Relaxed structures from a DFT study of these cases:
- Ru in place of one Si atom in the top plane of the Co/Si-terminated CoSi(100) surface
- Ru in place of one Si atom 0.6 Å below the Co/Si-terminated CoSi(100) surface
- Ru in place of one Si atom 3.0 Å below the Co/Si-terminated CoSi(100) surface
- Ru in place of one Si atom 4.4 Å below the Co/Si-terminated CoSi(100) surface

They can include metastable forms, forms that only their symmetry keeps from distorting, and reference structures, such as a clean host or a free molecule. Many lattices were held, and may come from another functional. Learned potentials proposed many of the starting structures, and made any amorphous part.

A slab (40 Co, 1 Ru and 39 Si atoms), relaxed in rev-vdW-DF2 with the first 24 atoms held:
80
Lattice="8.833 0 0 0 8.833 0 0 0 23.3" pbc="T T F"
Co 3.776 1.568 5.5
Co 8.193 1.568 5.5
Co 3.776 5.985 5.5
Co 8.193 5.985 5.5
Si 2.903 3.722 5.555
Si 7.319 3.722 5.555
Si 2.903 8.139 5.555
Si 7.319 8.139 5.555
Si 1.514 1.514 6.374
Si 5.93 1.514 6.374
Co 0.64 3.776 6.428
Co 5.056 3.776 6.428
Si 1.514 5.93 6.374
Si 5.93 5.93 6.374
Co 0.64 8.193 6.428
Co 5.056 8.193 6.428
Co 2.848 2.848 7.708
Co 7.265 2.848 7.708
Co 2.848 7.265 7.708
Co 7.265 7.265 7.708
Si 3.722 0.695 7.763
Si 8.139 0.695 7.763
Si 3.722 5.111 7.763
Si 8.139 5.111 7.763
Co 1.575 0.631 8.635
Co 5.992 0.633 8.632
Si 0.688 2.893 8.566
Si 5.104 2.894 8.565
Co 1.574 5.046 8.632
Co 5.994 5.048 8.633
Si 0.687 7.309 8.565
Si 5.104 7.308 8.563
Co 3.777 1.553 9.924
Co 8.193 1.556 9.921
Co 3.775 5.968 9.922
Co 8.197 5.973 9.924
Si 2.901 3.709 9.975
Si 7.323 3.71 9.975
Si 2.902 8.122 9.969
Si 7.32 8.125 9.971
Si 1.509 1.508 10.789
Si 5.929 1.508 10.784
Co 0.639 3.753 10.848
Co 5.06 3.765 10.826
Si 1.515 5.915 10.785
Si 5.929 5.923 10.786
Co 0.642 8.183 10.84
Co 5.062 8.17 10.82
Co 2.845 2.833 12.118
Co 7.263 2.84 12.126
Co 2.837 7.261 12.125
Co 7.25 7.255 12.125
Si 3.725 0.657 12.172
Si 8.126 0.679 12.184
Si 3.72 5.089 12.201
Si 8.133 5.078 12.197
Co 1.546 0.64 13.027
Co 5.989 0.644 13.01
Si 5.121 2.907 12.987
Co 1.57 5.059 13.005
Co 5.974 5.073 13.017
Si 0.678 7.285 12.978
Si 5.091 7.316 13.001
Si 0.737 2.868 13.059
Co 8.171 1.534 14.332
Co 3.788 1.568 14.264
Co 3.696 5.992 14.328
Co 8.127 5.974 14.313
Si 7.293 3.731 14.517
Si 7.264 8.127 14.546
Si 2.877 3.758 14.585
Si 2.856 8.156 14.589
Co 0.635 3.787 15.118
Co 5.098 3.778 15.118
Co 0.622 8.233 15.061
Co 5.074 8.213 15.108
Si 5.93 1.576 15.168
Si 1.441 6.008 15.164
Si 5.86 6.003 15.18
Ru 1.646 1.596 15.305

A slab (40 Co, 1 Ru and 39 Si atoms), relaxed in rev-vdW-DF2 with the first 24 atoms held:
80
Lattice="8.833 0 0 0 8.833 0 0 0 23.3" pbc="T T F"
Co 3.776 1.568 5.5
Co 8.193 1.568 5.5
Co 3.776 5.985 5.5
Co 8.193 5.985 5.5
Si 2.903 3.722 5.555
Si 7.319 3.722 5.555
Si 2.903 8.139 5.555
Si 7.319 8.139 5.555
Si 1.514 1.514 6.374
Si 5.93 1.514 6.374
Co 0.64 3.776 6.428
Co 5.056 3.776 6.428
Si 1.514 5.93 6.374
Si 5.93 5.93 6.374
Co 0.64 8.193 6.428
Co 5.056 8.193 6.428
Co 2.848 2.848 7.708
Co 7.265 2.848 7.708
Co 2.848 7.265 7.708
Co 7.265 7.265 7.708
Si 3.722 0.695 7.763
Si 8.139 0.695 7.763
Si 3.722 5.111 7.763
Si 8.139 5.111 7.763
Co 1.578 0.632 8.634
Co 5.99 0.633 8.635
Si 0.689 2.891 8.564
Si 5.105 2.894 8.566
Co 1.576 5.049 8.631
Co 5.989 5.048 8.634
Si 0.688 7.311 8.562
Si 5.104 7.307 8.566
Co 3.785 1.557 9.926
Co 8.194 1.556 9.921
Co 3.781 5.966 9.93
Co 8.189 5.973 9.91
Si 2.907 3.714 9.967
Si 7.317 3.708 9.976
Si 2.908 8.125 9.975
Si 7.321 8.128 9.969
Si 1.514 1.502 10.789
Si 5.933 1.502 10.793
Co 0.637 3.748 10.825
Co 5.061 3.767 10.842
Si 1.51 5.934 10.772
Si 5.934 5.919 10.792
Co 0.645 8.184 10.823
Co 5.064 8.17 10.831
Co 2.862 2.827 12.098
Co 7.261 2.831 12.131
Co 2.867 7.254 12.123
Co 7.265 7.265 12.118
Si 3.747 0.655 12.205
Si 8.152 0.672 12.192
Si 3.721 5.064 12.245
Si 8.135 5.1 12.17
Co 1.505 5.113 12.94
Co 1.605 0.63 13.02
Co 6.001 0.646 13.023
Si 0.728 2.891 13.013
Si 5.095 2.89 13.015
Co 6.017 5.048 13.023
Si 0.702 7.314 12.988
Si 5.133 7.3 13.005
Co 8.184 1.54 14.307
Co 3.799 5.966 14.342
Co 8.175 5.981 14.311
Co 3.795 1.506 14.364
Ru 2.841 3.716 14.493
Si 7.307 3.709 14.51
Si 7.354 8.141 14.538
Si 2.93 8.13 14.577
Co 0.611 3.758 15.143
Co 5.112 3.775 15.123
Co 0.729 8.161 15.118
Co 5.148 8.178 15.117
Si 1.512 1.549 15.216
Si 5.962 1.55 15.206
Si 1.53 5.944 15.167
Si 5.973 6.006 15.193

A slab (40 Co, 1 Ru and 39 Si atoms), relaxed in rev-vdW-DF2 with the first 24 atoms held:
80
Lattice="8.833 0 0 0 8.833 0 0 0 23.3" pbc="T T F"
Co 3.776 1.568 5.5
Co 8.193 1.568 5.5
Co 3.776 5.985 5.5
Co 8.193 5.985 5.5
Si 2.903 3.722 5.555
Si 7.319 3.722 5.555
Si 2.903 8.139 5.555
Si 7.319 8.139 5.555
Si 1.514 1.514 6.374
Si 5.93 1.514 6.374
Co 0.64 3.776 6.428
Co 5.056 3.776 6.428
Si 1.514 5.93 6.374
Si 5.93 5.93 6.374
Co 0.64 8.193 6.428
Co 5.056 8.193 6.428
Co 2.848 2.848 7.708
Co 7.265 2.848 7.708
Co 2.848 7.265 7.708
Co 7.265 7.265 7.708
Si 3.722 0.695 7.763
Si 8.139 0.695 7.763
Si 3.722 5.111 7.763
Si 8.139 5.111 7.763
Si 5.105 7.293 8.546
Co 6.001 0.651 8.626
Si 0.687 2.89 8.576
Si 5.114 2.9 8.563
Co 5.991 5.035 8.626
Co 1.568 5.05 8.626
Si 0.694 7.317 8.574
Co 1.579 0.629 8.651
Co 3.762 1.606 9.854
Co 8.204 1.566 9.938
Co 3.743 5.97 9.919
Co 8.189 5.966 9.914
Si 2.865 3.724 9.998
Si 7.3 3.702 9.98
Si 7.339 8.13 9.958
Si 2.926 8.173 10.058
Co 5.155 8.095 10.706
Si 1.569 1.512 10.842
Si 5.845 1.48 10.83
Si 1.481 5.925 10.778
Si 5.921 5.914 10.769
Co 0.625 3.772 10.855
Co 5.01 3.774 10.851
Co 0.629 8.203 10.859
Co 7.192 2.875 12.126
Co 7.231 7.266 12.129
Ru 3.719 0.636 12.217
Si 8.129 0.73 12.192
Si 3.677 5.095 12.226
Si 8.087 5.115 12.196
Co 2.732 7.192 12.156
Co 2.759 2.939 12.258
Si 5.046 7.402 12.949
Si 5.016 2.856 13.01
Co 5.925 5.098 13.011
Si 0.613 7.356 13.033
Co 6.071 0.692 13.055
Co 1.419 0.78 13.088
Si 0.59 2.971 13.057
Co 1.498 5.109 13.062
Co 3.657 6.049 14.316
Co 8.065 6.032 14.323
Co 8.049 1.646 14.362
Co 3.539 1.691 14.47
Si 2.816 8.237 14.457
Si 7.216 3.801 14.551
Si 7.245 8.198 14.567
Si 2.779 3.854 14.656
Co 5.003 3.849 15.091
Si 5.811 6.088 15.135
Co 0.607 8.26 15.142
Co 5 8.296 15.054
Si 5.786 1.659 15.201
Co 0.564 3.865 15.172
Si 1.399 6.071 15.208
Si 1.328 1.669 15.277

A slab (40 Co, 1 Ru and 39 Si atoms), relaxed in rev-vdW-DF2 with the first 24 atoms held:
80
Lattice="8.833 0 0 0 8.833 0 0 0 23.3" pbc="T T F"
Co 3.776 1.568 5.5
Co 8.193 1.568 5.5
Co 3.776 5.985 5.5
Co 8.193 5.985 5.5
Si 2.903 3.722 5.555
Si 7.319 3.722 5.555
Si 2.903 8.139 5.555
Si 7.319 8.139 5.555
Si 1.514 1.514 6.374
Si 5.93 1.514 6.374
Co 0.64 3.776 6.428
Co 5.056 3.776 6.428
Si 1.514 5.93 6.374
Si 5.93 5.93 6.374
Co 0.64 8.193 6.428
Co 5.056 8.193 6.428
Co 2.848 2.848 7.708
Co 7.265 2.848 7.708
Co 2.848 7.265 7.708
Co 7.265 7.265 7.708
Si 3.722 0.695 7.763
Si 8.139 0.695 7.763
Si 3.722 5.111 7.763
Si 8.139 5.111 7.763
Si 5.109 7.291 8.546
Co 1.575 0.624 8.628
Co 5.95 0.614 8.553
Si 0.7 2.931 8.564
Si 5.13 2.871 8.632
Co 6.011 5.041 8.645
Co 1.572 5.077 8.638
Si 0.673 7.321 8.572
Co 3.703 1.531 9.907
Co 8.303 1.573 9.884
Co 3.773 5.988 9.909
Co 8.185 6.013 9.937
Si 2.895 3.734 9.968
Si 7.301 3.667 10.046
Si 2.884 8.124 9.978
Si 7.295 8.221 10.005
Si 1.547 1.531 10.807
Co 0.664 3.807 10.843
Co 5.018 3.889 10.846
Si 1.518 5.961 10.804
Si 5.955 5.97 10.793
Co 5.047 8.123 10.778
Ru 6.008 1.605 10.862
Co 0.641 8.212 10.86
Co 2.879 2.882 12.136
Co 2.873 7.298 12.142
Si 3.827 0.73 12.166
Si 8.119 0.767 12.194
Si 3.75 5.146 12.231
Si 8.199 5.18 12.234
Co 7.278 7.307 12.153
Co 7.418 3.026 12.329
Co 1.639 0.702 13.018
Si 5.185 2.913 12.967
Co 1.619 5.14 13.046
Si 0.721 7.387 13.033
Si 5.127 7.352 13.028
Co 6.036 0.64 13.149
Si 0.772 2.959 13.05
Co 6.023 5.136 13.055
Co 3.782 1.617 14.314
Co 3.769 6.029 14.349
Co 8.206 1.612 14.367
Co 8.192 6.058 14.366
Si 2.952 3.779 14.533
Si 2.944 8.21 14.545
Si 7.377 3.811 14.607
Si 7.364 8.211 14.62
Co 5.145 3.823 15.11
Co 0.741 8.274 15.144
Si 1.534 1.644 15.193
Si 5.931 1.643 15.239
Co 0.754 3.856 15.163
Si 5.929 6.049 15.21
Si 1.524 6.076 15.202
Co 5.128 8.246 15.168
